Relaxed structures from a DFT study of an adlayer of NH on Ni-terminated δ-Ni2Si(100) (axes b < a < c)

They can include metastable forms and reference structures, such as a clean host or a free molecule. Learned potentials proposed many of the starting structures, and made any amorphous part.

A slab (HNNi48Si24), relaxed in rev-vdW-DF2 with the first 32 atoms held:
74
Lattice="10.2355 0 0 -0.551 10.2207 0 0 0 22.5" pbc="T T F"
Ni 0.311 1.679 6
Ni 7.85 4.234 6
Ni 5.154 6.789 6
Ni 2.457 9.344 6
Ni 4.737 0.949 6.646
Ni 2.041 3.504 6.646
Ni 9.58 6.059 6.646
Ni 6.883 8.614 6.646
Si 9.008 0.055 6.872
Si 6.311 2.61 6.872
Si 3.615 5.165 6.872
Si 0.918 7.72 6.872
Si 2.542 1.332 7.232
Si -0.155 3.887 7.232
Si 7.384 6.443 7.232
Si 4.687 8.998 7.232
Ni 8.507 2.226 7.459
Ni 5.81 4.782 7.459
Ni 3.114 7.337 7.459
Ni 0.417 9.892 7.459
Ni 6.777 0.401 8.104
Ni 4.081 2.956 8.104
Ni 1.384 5.511 8.104
Ni 8.923 8.067 8.104
Ni 0.762 2.154 8.508
Ni 8.3 4.709 8.508
Ni 5.604 7.264 8.508
Ni 2.907 9.819 8.508
Ni 9.268 0.329 9.154
Ni 6.571 2.884 9.154
Ni 3.874 5.439 9.154
Ni 1.178 7.994 9.154
Si 9.836 6.328 9.34
Si 7.141 8.89 9.344
Si 4.994 1.228 9.356
Si 2.307 3.779 9.411
Si 8.737 2.464 9.779
Si 6.039 5.027 9.778
Si 3.336 7.587 9.781
Si 0.635 10.125 9.774
Ni 0.091 4.132 9.941
Ni 7.609 6.685 9.919
Ni 4.922 9.252 9.918
Ni 2.776 1.59 9.958
Ni 7.19 0.854 10.546
Ni 4.505 3.415 10.549
Ni 1.822 5.937 10.549
Ni 9.312 8.473 10.512
Ni 0.364 1.715 11.022
Ni 7.907 4.267 11.03
Ni 5.176 6.856 11.037
Ni 2.504 9.413 11.052
Ni 4.688 1.009 11.596
Ni 9.556 6.044 11.572
Ni 6.849 8.605 11.572
Ni 2.051 3.459 11.693
Si 3.598 5.198 12.136
Si 2.413 1.137 12.228
Ni 8.519 2.194 12.218
Si 6.306 2.579 12.246
Ni 5.821 4.788 12.19
Si 7.367 6.443 12.249
Ni 3.07 7.368 12.228
Si 4.662 9.038 12.248
Ni 0.309 9.785 12.164
Si -0.183 3.897 12.253
Si 0.825 7.629 12.316
Si 8.357 10.198 12.308
Ni 6.73 0.396 12.899
Ni 1.363 5.502 12.901
Ni 8.86 8.019 12.909
Ni 4.195 3.113 12.993
N 2.61 2.292 13.478
H 2.009 2.432 14.292

A slab (HNNi48Si24), relaxed in rev-vdW-DF2 with the first 32 atoms held:
74
Lattice="10.2355 0 0 -0.551 10.2207 0 0 0 22.5" pbc="T T F"
Ni 0.311 1.679 6
Ni 7.85 4.234 6
Ni 5.154 6.789 6
Ni 2.457 9.344 6
Ni 4.737 0.949 6.646
Ni 2.041 3.504 6.646
Ni 9.58 6.059 6.646
Ni 6.883 8.614 6.646
Si 9.008 0.055 6.872
Si 6.311 2.61 6.872
Si 3.615 5.165 6.872
Si 0.918 7.72 6.872
Si 2.542 1.332 7.232
Si -0.155 3.887 7.232
Si 7.384 6.443 7.232
Si 4.687 8.998 7.232
Ni 8.507 2.226 7.459
Ni 5.81 4.782 7.459
Ni 3.114 7.337 7.459
Ni 0.417 9.892 7.459
Ni 6.777 0.401 8.104
Ni 4.081 2.956 8.104
Ni 1.384 5.511 8.104
Ni 8.923 8.067 8.104
Ni 0.762 2.154 8.508
Ni 8.3 4.709 8.508
Ni 5.604 7.264 8.508
Ni 2.907 9.819 8.508
Ni 9.268 0.329 9.154
Ni 6.571 2.884 9.154
Ni 3.874 5.439 9.154
Ni 1.178 7.994 9.154
Si 4.997 1.222 9.343
Si 2.294 3.781 9.338
Si 9.842 6.33 9.348
Si 7.14 8.887 9.345
Si 8.726 2.459 9.777
Si 6.042 5.016 9.785
Si 3.343 7.581 9.784
Si 0.637 10.145 9.787
Ni 2.777 1.584 9.911
Ni 7.625 6.688 9.922
Ni 4.913 9.238 9.92
Ni 0.077 4.139 9.958
Ni 7.167 0.81 10.516
Ni 4.496 3.398 10.543
Ni 9.347 8.506 10.542
Ni 1.819 5.962 10.552
Ni 5.2 6.817 11.04
Ni 2.475 9.398 11.042
Ni 0.354 1.762 11.065
Ni 7.91 4.272 11.053
Ni 4.698 0.927 11.571
Ni 1.995 3.553 11.567
Ni 9.614 6.022 11.577
Ni 6.857 8.579 11.576
Si 2.508 1.363 12.236
Ni 8.409 2.121 12.162
Ni 5.807 4.745 12.219
Si 3.581 5.125 12.212
Si 7.391 6.418 12.235
Ni 3.1 7.325 12.209
Si 0.881 7.718 12.161
Si 4.662 8.979 12.244
Ni 0.369 9.908 12.22
Si 6.212 2.522 12.298
Si 9.956 3.741 12.298
Si 8.361 10.169 12.313
Ni 6.71 0.342 12.903
Ni 4.027 2.944 12.887
Ni 8.909 8.018 12.889
Ni 1.405 5.599 12.994
N 0.138 4.512 13.769
H 9.703 4.783 14.492

A slab (HNNi48Si24), relaxed in rev-vdW-DF2 with the first 32 atoms held:
74
Lattice="10.2355 0 0 -0.551 10.2207 0 0 0 22.5" pbc="T T F"
Ni 0.311 1.679 6
Ni 7.85 4.234 6
Ni 5.154 6.789 6
Ni 2.457 9.344 6
Ni 4.737 0.949 6.646
Ni 2.041 3.504 6.646
Ni 9.58 6.059 6.646
Ni 6.883 8.614 6.646
Si 9.008 0.055 6.872
Si 6.311 2.61 6.872
Si 3.615 5.165 6.872
Si 0.918 7.72 6.872
Si 2.542 1.332 7.232
Si -0.155 3.887 7.232
Si 7.384 6.443 7.232
Si 4.687 8.998 7.232
Ni 8.507 2.226 7.459
Ni 5.81 4.782 7.459
Ni 3.114 7.337 7.459
Ni 0.417 9.892 7.459
Ni 6.777 0.401 8.104
Ni 4.081 2.956 8.104
Ni 1.384 5.511 8.104
Ni 8.923 8.067 8.104
Ni 0.762 2.154 8.508
Ni 8.3 4.709 8.508
Ni 5.604 7.264 8.508
Ni 2.907 9.819 8.508
Ni 9.268 0.329 9.154
Ni 6.571 2.884 9.154
Ni 3.874 5.439 9.154
Ni 1.178 7.994 9.154
Si 5.003 1.21 9.343
Si 2.299 3.775 9.345
Si 9.839 6.334 9.348
Si 7.127 8.894 9.359
Si 8.738 2.473 9.781
Si 6.035 5.03 9.784
Si 3.338 7.577 9.784
Si 0.653 10.126 9.788
Ni 2.783 1.576 9.922
Ni 0.081 4.141 9.924
Ni 7.618 6.696 9.922
Ni 4.904 9.237 10.015
Ni 7.2 0.846 10.523
Ni 4.502 3.386 10.528
Ni 9.318 8.512 10.534
Ni 1.826 5.972 10.561
Ni 0.349 1.702 11.033
Ni 7.87 4.278 11.038
Ni 5.182 6.854 11.013
Ni 2.502 9.373 11.031
Ni 4.741 0.957 11.585
Ni 1.997 3.441 11.57
Ni 9.521 6.024 11.576
Ni 6.861 8.613 11.608
Ni 8.497 2.218 12.192
Ni 5.754 4.784 12.186
Si 3.513 5.054 12.187
Si 0.818 7.615 12.237
Ni 0.407 9.84 12.187
Si 8.984 -0.001 12.282
Si 2.546 1.282 12.259
Si 6.258 2.598 12.283
Si -0.183 3.865 12.251
Si 7.327 6.451 12.261
Ni 3.039 7.246 12.308
Si 4.778 9.108 12.419
Ni 6.841 0.481 12.902
Ni 4.035 2.924 12.895
Ni 1.307 5.429 12.907
Ni 8.885 8.024 12.902
N 3.857 8.305 13.596
H 3.314 8.781 14.32

A slab (H4N4Ni48Si24), relaxed in rev-vdW-DF2 with the first 32 atoms held:
80
Lattice="10.2355 0 0 -0.551 10.2207 0 0 0 22.5" pbc="T T F"
Ni 0.311 1.679 6
Ni 7.85 4.234 6
Ni 5.154 6.789 6
Ni 2.457 9.344 6
Ni 4.737 0.949 6.646
Ni 2.041 3.504 6.646
Ni 9.58 6.059 6.646
Ni 6.883 8.614 6.646
Si 9.008 0.055 6.872
Si 6.311 2.61 6.872
Si 3.615 5.165 6.872
Si 0.918 7.72 6.872
Si 2.542 1.332 7.232
Si -0.155 3.887 7.232
Si 7.384 6.443 7.232
Si 4.687 8.998 7.232
Ni 8.507 2.226 7.459
Ni 5.81 4.782 7.459
Ni 3.114 7.337 7.459
Ni 0.417 9.892 7.459
Ni 6.777 0.401 8.104
Ni 4.081 2.956 8.104
Ni 1.384 5.511 8.104
Ni 8.923 8.067 8.104
Ni 0.762 2.154 8.508
Ni 8.3 4.709 8.508
Ni 5.604 7.264 8.508
Ni 2.907 9.819 8.508
Ni 9.268 0.329 9.154
Ni 6.571 2.884 9.154
Ni 3.874 5.439 9.154
Ni 1.178 7.994 9.154
Si 2.281 3.773 9.315
Si 7.123 8.883 9.315
Si 4.993 1.229 9.422
Si 9.835 6.339 9.422
Si 8.727 2.5 9.745
Si 6.077 5.057 9.716
Si 3.333 7.61 9.745
Si 0.684 10.168 9.716
Ni 2.813 1.611 9.959
Ni 0.054 4.146 9.976
Ni 7.655 6.722 9.959
Ni 4.896 9.256 9.976
Ni 7.15 0.844 10.499
Ni 1.757 5.954 10.499
Ni 4.66 3.39 10.625
Ni 9.502 8.5 10.625
Ni 0.393 1.673 11.017
Ni 5.235 6.783 11.017
Ni 7.785 4.307 11.089
Ni 2.392 9.417 11.089
Ni 1.947 3.527 11.548
Ni 6.79 8.637 11.548
Ni 4.731 1.014 11.752
Ni 9.573 6.125 11.752
Si 8.969 0.015 11.868
Si 3.576 5.126 11.867
Ni 8.491 2.161 12.101
Ni 3.097 7.271 12.101
Si 9.948 3.765 12.244
Si 4.555 8.876 12.244
Si 2.483 1.428 12.282
Si 6.351 2.662 12.306
Si 7.325 6.538 12.282
Si 0.958 7.772 12.306
Ni 5.727 4.931 12.544
Ni 0.334 10.042 12.544
Ni 6.957 0.467 12.927
Ni 1.564 5.577 12.927
Ni 3.883 3.134 13.004
Ni 8.725 8.244 13.004
N -0.112 4.973 13.451
N 4.73 10.084 13.45
N 5.616 3.388 13.726
N 0.222 8.498 13.725
H 9.567 5.1 14.299
H 4.174 10.21 14.299
H 5.946 3.406 14.692
H 0.553 8.516 14.692

A slab (H4N4Ni48Si24), relaxed in rev-vdW-DF2 with the first 32 atoms held:
80
Lattice="10.2355 0 0 -0.551 10.2207 0 0 0 22.5" pbc="T T F"
Ni 0.311 1.679 6
Ni 7.85 4.234 6
Ni 5.154 6.789 6
Ni 2.457 9.344 6
Ni 4.737 0.949 6.646
Ni 2.041 3.504 6.646
Ni 9.58 6.059 6.646
Ni 6.883 8.614 6.646
Si 9.008 0.055 6.872
Si 6.311 2.61 6.872
Si 3.615 5.165 6.872
Si 0.918 7.72 6.872
Si 2.542 1.332 7.232
Si -0.155 3.887 7.232
Si 7.384 6.443 7.232
Si 4.687 8.998 7.232
Ni 8.507 2.226 7.459
Ni 5.81 4.782 7.459
Ni 3.114 7.337 7.459
Ni 0.417 9.892 7.459
Ni 6.777 0.401 8.104
Ni 4.081 2.956 8.104
Ni 1.384 5.511 8.104
Ni 8.923 8.067 8.104
Ni 0.762 2.154 8.508
Ni 8.3 4.709 8.508
Ni 5.604 7.264 8.508
Ni 2.907 9.819 8.508
Ni 9.268 0.329 9.154
Ni 6.571 2.884 9.154
Ni 3.874 5.439 9.154
Ni 1.178 7.994 9.154
Si 2.274 3.769 9.311
Si 9.833 6.326 9.337
Si 7.128 8.888 9.323
Si 4.997 1.223 9.421
Si 8.73 2.498 9.747
Si 6.081 5.053 9.716
Si 0.687 10.161 9.723
Si 3.338 7.606 9.751
Ni 7.647 6.721 9.925
Ni 2.813 1.609 9.964
Ni 0.048 4.132 9.995
Ni 4.904 9.255 9.98
Ni 7.162 0.836 10.499
Ni 1.752 5.961 10.503
Ni 4.681 3.37 10.631
Ni 9.472 8.529 10.597
Ni 0.379 1.645 11.024
Ni 5.241 6.786 11.02
Ni 2.401 9.374 11.092
Ni 7.78 4.346 11.15
Ni 1.934 3.498 11.53
Ni 9.593 6.115 11.597
Ni 6.81 8.628 11.557
Ni 4.733 0.999 11.755
Si 3.559 5.094 11.796
Si 8.977 0.023 11.919
Ni 8.492 2.19 12.08
Ni 3.096 7.216 12.14
Si 4.546 8.846 12.232
Si 2.475 1.385 12.268
Si 6.344 2.666 12.328
Si 7.355 6.5 12.262
Si 0.948 7.675 12.272
Si 9.884 3.879 12.352
Ni 0.348 9.979 12.539
Ni 5.682 4.951 12.568
Ni 6.953 0.477 12.926
Ni 1.506 5.449 12.933
Ni 3.871 3.117 12.982
Ni 8.767 8.169 12.971
N 4.737 10.055 13.437
N 5.596 3.396 13.734
N 0.257 8.421 13.698
N 0.404 4.291 13.842
H 4.194 10.168 14.296
H 0.716 3.586 14.516
H 5.903 3.417 14.708
H 0.564 8.372 14.671

A slab (H4N4Ni48Si24), relaxed in rev-vdW-DF2 with the first 32 atoms held:
80
Lattice="10.2355 0 0 -0.551 10.2207 0 0 0 22.5" pbc="T T F"
Ni 0.311 1.679 6
Ni 7.85 4.234 6
Ni 5.154 6.789 6
Ni 2.457 9.344 6
Ni 4.737 0.949 6.646
Ni 2.041 3.504 6.646
Ni 9.58 6.059 6.646
Ni 6.883 8.614 6.646
Si 9.008 0.055 6.872
Si 6.311 2.61 6.872
Si 3.615 5.165 6.872
Si 0.918 7.72 6.872
Si 2.542 1.332 7.232
Si -0.155 3.887 7.232
Si 7.384 6.443 7.232
Si 4.687 8.998 7.232
Ni 8.507 2.226 7.459
Ni 5.81 4.782 7.459
Ni 3.114 7.337 7.459
Ni 0.417 9.892 7.459
Ni 6.777 0.401 8.104
Ni 4.081 2.956 8.104
Ni 1.384 5.511 8.104
Ni 8.923 8.067 8.104
Ni 0.762 2.154 8.508
Ni 8.3 4.709 8.508
Ni 5.604 7.264 8.508
Ni 2.907 9.819 8.508
Ni 9.268 0.329 9.154
Ni 6.571 2.884 9.154
Ni 3.874 5.439 9.154
Ni 1.178 7.994 9.154
Si 9.836 6.333 9.324
Si 7.137 8.882 9.323
Si 5 1.216 9.41
Si 2.297 3.772 9.401
Si 6.069 5.033 9.745
Si 8.738 2.485 9.766
Si 3.342 7.596 9.766
Si 0.677 10.124 9.762
Ni 7.618 6.683 9.913
Ni 4.922 9.251 9.928
Ni 2.814 1.604 9.996
Ni 0.093 4.154 9.967
Ni 7.164 0.824 10.522
Ni 9.291 8.501 10.498
Ni 4.679 3.344 10.627
Ni 1.746 6.066 10.642
Ni 0.385 1.708 10.993
Ni 5.215 6.84 10.985
Ni 7.794 4.266 11.106
Ni 2.537 9.352 11.056
Ni 6.881 8.586 11.546
Ni 9.587 6.052 11.562
Ni 4.765 1.011 11.736
Ni 2.009 3.443 11.672
Si 3.68 5.188 11.652
Ni 8.518 2.13 12.119
Ni 0.36 9.765 12.126
Si 2.414 1.156 12.237
Si 9.914 3.874 12.247
Si 4.744 9 12.248
Si 8.426 10.18 12.227
Si 7.414 6.457 12.267
Si 6.383 2.581 12.39
Ni 3.229 7.324 12.38
Si 0.834 7.594 12.449
Ni 5.781 4.952 12.467
Ni 6.843 0.334 12.897
Ni 8.876 8.043 12.888
Ni 4.013 3.368 13.068
Ni 2.1 5.329 13.263
N 3.602 1.54 13.425
N 0.981 3.867 13.416
N 5.78 3.539 13.735
N 1.916 7.104 13.759
H 1.05 3.135 14.131
H 3.844 1.007 14.264
H 6.134 3.62 14.691
H 2.038 7.532 14.68

A slab (H4N4Ni48Si24), relaxed in rev-vdW-DF2 with the first 32 atoms held:
80
Lattice="10.2355 0 0 -0.551 10.2207 0 0 0 22.5" pbc="T T F"
Ni 0.311 1.679 6
Ni 7.85 4.234 6
Ni 5.154 6.789 6
Ni 2.457 9.344 6
Ni 4.737 0.949 6.646
Ni 2.041 3.504 6.646
Ni 9.58 6.059 6.646
Ni 6.883 8.614 6.646
Si 9.008 0.055 6.872
Si 6.311 2.61 6.872
Si 3.615 5.165 6.872
Si 0.918 7.72 6.872
Si 2.542 1.332 7.232
Si -0.155 3.887 7.232
Si 7.384 6.443 7.232
Si 4.687 8.998 7.232
Ni 8.507 2.226 7.459
Ni 5.81 4.782 7.459
Ni 3.114 7.337 7.459
Ni 0.417 9.892 7.459
Ni 6.777 0.401 8.104
Ni 4.081 2.956 8.104
Ni 1.384 5.511 8.104
Ni 8.923 8.067 8.104
Ni 0.762 2.154 8.508
Ni 8.3 4.709 8.508
Ni 5.604 7.264 8.508
Ni 2.907 9.819 8.508
Ni 9.268 0.329 9.154
Ni 6.571 2.884 9.154
Ni 3.874 5.439 9.154
Ni 1.178 7.994 9.154
Si 4.98 1.218 9.299
Si 2.28 3.768 9.361
Si 9.85 6.32 9.411
Si 7.16 8.877 9.374
Si 8.752 2.471 9.74
Si 0.647 10.148 9.746
Si 6.053 5.046 9.752
Si 3.377 7.595 9.757
Ni 4.957 9.272 9.896
Ni 2.764 1.582 9.979
Ni 0.085 4.134 9.989
Ni 7.646 6.685 9.963
Ni 4.441 3.438 10.518
Ni 1.822 5.972 10.545
Ni 9.357 8.461 10.527
Ni 7.279 0.832 10.583
Ni 7.892 4.23 11.038
Ni 5.287 6.921 11.046
Ni 2.557 9.407 11.005
Ni 0.247 1.701 11.088
Ni 4.702 0.972 11.524
Ni 2.035 3.467 11.636
Ni 6.996 8.674 11.644
Ni 9.621 5.986 11.706
Si 6.232 2.613 11.89
Si 3.609 5.154 12.039
Si 1.016 7.686 12.056
Ni 0.442 9.823 12.093
Ni 5.752 4.759 12.177
Si 7.263 6.368 12.225
Ni 3.215 7.37 12.208
Si 4.74 9.052 12.212
Si 2.437 1.255 12.334
Si 9.956 3.75 12.276
Si 9.087 0.015 12.403
Ni 8.345 2.246 12.458
Ni 4.177 2.944 12.949
Ni 6.617 0.512 12.981
Ni 1.6 5.637 12.97
Ni 9.177 8.109 12.973
N 0.966 3.965 13.449
N 8.47 6.47 13.443
N 8.316 0.809 13.753
N 3.087 1.748 13.862
H 1.297 3.303 14.162
H 8.582 5.88 14.269
H 3.459 1.044 14.51
H 8.594 0.909 14.731

A slab (H6N6Ni48Si24), relaxed in rev-vdW-DF2 with the first 32 atoms held:
84
Lattice="10.2355 0 0 -0.551 10.2207 0 0 0 22.5" pbc="T T F"
Ni 0.311 1.679 6
Ni 7.85 4.234 6
Ni 5.154 6.789 6
Ni 2.457 9.344 6
Ni 4.737 0.949 6.646
Ni 2.041 3.504 6.646
Ni 9.58 6.059 6.646
Ni 6.883 8.614 6.646
Si 9.008 0.055 6.872
Si 6.311 2.61 6.872
Si 3.615 5.165 6.872
Si 0.918 7.72 6.872
Si 2.542 1.332 7.232
Si -0.155 3.887 7.232
Si 7.384 6.443 7.232
Si 4.687 8.998 7.232
Ni 8.507 2.226 7.459
Ni 5.81 4.782 7.459
Ni 3.114 7.337 7.459
Ni 0.417 9.892 7.459
Ni 6.777 0.401 8.104
Ni 4.081 2.956 8.104
Ni 1.384 5.511 8.104
Ni 8.923 8.067 8.104
Ni 0.762 2.154 8.508
Ni 8.3 4.709 8.508
Ni 5.604 7.264 8.508
Ni 2.907 9.819 8.508
Ni 9.268 0.329 9.154
Ni 6.571 2.884 9.154
Ni 3.874 5.439 9.154
Ni 1.178 7.994 9.154
Si 5.009 1.205 9.405
Si 2.3 3.768 9.399
Si 9.828 6.335 9.383
Si 7.142 8.88 9.387
Si 8.745 2.505 9.736
Si 6.062 5.033 9.728
Si 3.356 7.593 9.732
Si 0.693 10.137 9.737
Ni 2.819 1.598 9.986
Ni 0.103 4.169 9.97
Ni 7.62 6.692 9.97
Ni 4.938 9.245 9.966
Ni 7.187 0.817 10.533
Ni 9.313 8.507 10.516
Ni 4.671 3.314 10.617
Ni 1.731 6.065 10.613
Ni 0.387 1.748 10.954
Ni 5.2 6.837 10.993
Ni 7.8 4.3 11.068
Ni 2.552 9.321 11.062
Si 3.635 5.144 11.647
Ni 4.848 0.954 11.728
Ni 2.021 3.427 11.683
Ni 9.619 6.082 11.67
Ni 6.915 8.582 11.666
Si 9.052 0.062 11.997
Ni 8.518 2.197 12.083
Ni 0.417 9.874 12.093
Si 2.5 1.197 12.242
Si 9.944 3.855 12.216
Si 4.635 8.905 12.243
Si 7.296 6.383 12.261
Si 0.952 7.73 12.303
Si 6.391 2.619 12.367
Ni 5.717 4.893 12.415
Ni 3.204 7.239 12.363
Ni 7.038 0.479 12.99
Ni 9.064 8.253 12.959
Ni 4.018 3.31 13.071
Ni 2 5.337 13.247
N 3.711 1.463 13.429
N 0.947 3.839 13.441
N 8.532 6.54 13.454
N 5.771 9.083 13.524
N 5.775 3.529 13.736
N 1.851 7.128 13.709
H 1.014 3.107 14.154
H 3.94 0.93 14.27
H 8.722 5.94 14.259
H 5.955 8.428 14.287
H 1.988 7.576 14.618
H 6.127 3.611 14.693

A slab (H6N6Ni48Si24), relaxed in rev-vdW-DF2 with the first 32 atoms held:
84
Lattice="10.2355 0 0 -0.551 10.2207 0 0 0 22.5" pbc="T T F"
Ni 0.311 1.679 6
Ni 7.85 4.234 6
Ni 5.154 6.789 6
Ni 2.457 9.344 6
Ni 4.737 0.949 6.646
Ni 2.041 3.504 6.646
Ni 9.58 6.059 6.646
Ni 6.883 8.614 6.646
Si 9.008 0.055 6.872
Si 6.311 2.61 6.872
Si 3.615 5.165 6.872
Si 0.918 7.72 6.872
Si 2.542 1.332 7.232
Si -0.155 3.887 7.232
Si 7.384 6.443 7.232
Si 4.687 8.998 7.232
Ni 8.507 2.226 7.459
Ni 5.81 4.782 7.459
Ni 3.114 7.337 7.459
Ni 0.417 9.892 7.459
Ni 6.777 0.401 8.104
Ni 4.081 2.956 8.104
Ni 1.384 5.511 8.104
Ni 8.923 8.067 8.104
Ni 0.762 2.154 8.508
Ni 8.3 4.709 8.508
Ni 5.604 7.264 8.508
Ni 2.907 9.819 8.508
Ni 9.268 0.329 9.154
Ni 6.571 2.884 9.154
Ni 3.874 5.439 9.154
Ni 1.178 7.994 9.154
Si 4.989 1.222 9.386
Si 2.29 3.78 9.395
Si 9.831 6.332 9.386
Si 7.132 8.89 9.395
Si 8.734 2.507 9.732
Si 6.06 5.048 9.734
Si 3.34 7.617 9.732
Si 0.667 10.159 9.733
Ni 2.809 1.622 9.958
Ni 0.072 4.139 9.982
Ni 7.651 6.732 9.957
Ni 4.913 9.25 9.982
Ni 7.155 0.84 10.502
Ni 1.762 5.95 10.502
Ni 4.604 3.368 10.629
Ni 9.446 8.479 10.629
Ni 0.411 1.734 10.982
Ni 7.83 4.328 11.05
Ni 5.253 6.844 10.982
Ni 2.435 9.438 11.05
Ni 4.758 1.018 11.682
Ni 1.99 3.554 11.691
Ni 9.601 6.129 11.681
Ni 6.832 8.664 11.691
Si 9.013 0.145 11.772
Si 3.62 5.256 11.773
Ni 8.494 2.244 12.094
Ni 3.101 7.355 12.094
Si 2.514 1.293 12.216
Si 7.356 6.403 12.215
Si 6.322 2.645 12.308
Si 9.96 3.835 12.26
Si 0.928 7.756 12.309
Si 4.567 8.945 12.26
Ni 5.756 4.881 12.378
Ni 0.362 9.992 12.379
Ni 6.995 0.553 12.954
Ni 1.601 5.664 12.954
Ni 3.91 3.6 13.28
Ni 8.752 8.712 13.28
N 2.44 2.516 13.453
N -0.102 5.056 13.463
N 7.282 7.627 13.452
N 4.738 10.169 13.46
N 5.709 3.523 13.724
N 0.314 8.633 13.725
H 1.701 2.552 14.162
H 6.543 7.661 14.162
H 4.695 0.127 14.272
H 9.537 5.237 14.273
H 6.169 3.673 14.625
H 0.775 8.784 14.626

A slab (H6N6Ni48Si24), relaxed in rev-vdW-DF2 with the first 32 atoms held:
84
Lattice="10.2355 0 0 -0.551 10.2207 0 0 0 22.5" pbc="T T F"
Ni 0.311 1.679 6
Ni 7.85 4.234 6
Ni 5.154 6.789 6
Ni 2.457 9.344 6
Ni 4.737 0.949 6.646
Ni 2.041 3.504 6.646
Ni 9.58 6.059 6.646
Ni 6.883 8.614 6.646
Si 9.008 0.055 6.872
Si 6.311 2.61 6.872
Si 3.615 5.165 6.872
Si 0.918 7.72 6.872
Si 2.542 1.332 7.232
Si -0.155 3.887 7.232
Si 7.384 6.443 7.232
Si 4.687 8.998 7.232
Ni 8.507 2.226 7.459
Ni 5.81 4.782 7.459
Ni 3.114 7.337 7.459
Ni 0.417 9.892 7.459
Ni 6.777 0.401 8.104
Ni 4.081 2.956 8.104
Ni 1.384 5.511 8.104
Ni 8.923 8.067 8.104
Ni 0.762 2.154 8.508
Ni 8.3 4.709 8.508
Ni 5.604 7.264 8.508
Ni 2.907 9.819 8.508
Ni 9.268 0.329 9.154
Ni 6.571 2.884 9.154
Ni 3.874 5.439 9.154
Ni 1.178 7.994 9.154
Si 4.994 1.208 9.385
Si 2.294 3.766 9.389
Si 9.844 6.33 9.402
Si 7.148 8.886 9.41
Si 8.765 2.497 9.728
Si 6.069 5.05 9.72
Si 3.383 7.593 9.727
Si 0.657 10.142 9.734
Ni 2.773 1.566 9.995
Ni 0.125 4.165 9.981
Ni 7.627 6.696 9.959
Ni 4.961 9.282 9.978
Ni 4.493 3.38 10.481
Ni 9.297 8.477 10.512
Ni 7.337 0.824 10.614
Ni 1.792 6.054 10.63
Ni 7.951 4.306 10.986
Ni 5.237 6.904 11.007
Ni 2.527 9.279 11.036
Ni 0.257 1.74 11.05
Ni 4.7 0.892 11.672
Ni 2.08 3.43 11.697
Ni 9.664 6.09 11.679
Ni 7.001 8.658 11.721
Si 6.279 2.63 11.802
Si 3.714 5.136 11.8
Ni 0.388 9.82 12.034
Ni 5.846 4.78 12.135
Si 9.996 3.868 12.242
Si 7.323 6.391 12.235
Si 4.667 8.935 12.249
Si 2.405 1.173 12.266
Si 1.007 7.706 12.293
Si 9.079 0.12 12.358
Ni 8.399 2.386 12.43
Ni 3.262 7.251 12.398
Ni 4.284 3.085 12.921
Ni 9.121 8.187 12.971
Ni 6.744 0.746 13.056
Ni 2.025 5.367 13.273
N 1.027 3.839 13.435
N 5.876 9.139 13.447
N 3.574 1.455 13.496
N 8.511 6.509 13.474
N 8.491 1.019 13.745
N 1.896 7.159 13.727
H 1.102 3.111 14.152
H 3.788 0.86 14.299
H 8.668 5.88 14.264
H 6.096 8.59 14.28
H 2.02 7.617 14.633
H 8.828 1.08 14.708

A slab (H6N6Ni48Si24), relaxed in rev-vdW-DF2 with the first 32 atoms held:
84
Lattice="10.2355 0 0 -0.551 10.2207 0 0 0 22.5" pbc="T T F"
Ni 0.311 1.679 6
Ni 7.85 4.234 6
Ni 5.154 6.789 6
Ni 2.457 9.344 6
Ni 4.737 0.949 6.646
Ni 2.041 3.504 6.646
Ni 9.58 6.059 6.646
Ni 6.883 8.614 6.646
Si 9.008 0.055 6.872
Si 6.311 2.61 6.872
Si 3.615 5.165 6.872
Si 0.918 7.72 6.872
Si 2.542 1.332 7.232
Si -0.155 3.887 7.232
Si 7.384 6.443 7.232
Si 4.687 8.998 7.232
Ni 8.507 2.226 7.459
Ni 5.81 4.782 7.459
Ni 3.114 7.337 7.459
Ni 0.417 9.892 7.459
Ni 6.777 0.401 8.104
Ni 4.081 2.956 8.104
Ni 1.384 5.511 8.104
Ni 8.923 8.067 8.104
Ni 0.762 2.154 8.508
Ni 8.3 4.709 8.508
Ni 5.604 7.264 8.508
Ni 2.907 9.819 8.508
Ni 9.268 0.329 9.154
Ni 6.571 2.884 9.154
Ni 3.874 5.439 9.154
Ni 1.178 7.994 9.154
Si 5.003 1.216 9.39
Si 2.289 3.769 9.382
Si 9.837 6.332 9.391
Si 7.152 8.877 9.366
Si 6.067 5.052 9.725
Si 3.383 7.607 9.716
Si 0.682 10.139 9.735
Si 8.736 2.481 9.774
Ni 4.95 9.267 9.925
Ni 2.803 1.599 9.988
Ni 0.094 4.159 9.977
Ni 7.632 6.683 9.976
Ni 9.315 8.473 10.502
Ni 7.224 0.808 10.56
Ni 4.617 3.361 10.575
Ni 1.759 6.111 10.627
Ni 0.307 1.699 11.011
Ni 5.244 6.903 11.014
Ni 7.782 4.232 11.078
Ni 2.572 9.277 11.052
Si 3.617 5.194 11.626
Ni 6.99 8.642 11.642
Ni 4.723 0.987 11.686
Ni 1.966 3.446 11.653
Ni 9.642 6.02 11.674
Ni 0.416 9.781 12.045
Si 2.397 1.191 12.229
Si 6.254 2.646 12.195
Si 9.903 3.791 12.231
Si 4.777 9.027 12.234
Ni 8.418 2.165 12.274
Si 7.29 6.402 12.257
Si 1.054 7.677 12.306
Ni 5.686 4.929 12.397
Si 8.543 10.197 12.397
Ni 3.371 7.294 12.509
Ni 9.133 8.101 12.947
Ni 6.733 0.438 12.991
Ni 3.946 3.365 13.051
Ni 2.01 5.358 13.23
N 3.572 1.535 13.431
N 0.934 3.866 13.433
N 8.548 6.422 13.434
N 5.73 3.497 13.65
N 8.422 0.851 13.741
N 1.935 7.145 13.748
H 1.046 3.142 14.15
H 3.813 0.992 14.263
H 8.677 5.83 14.256
H 6.146 3.529 14.584
H 8.75 1.021 14.691
H 1.96 7.551 14.686
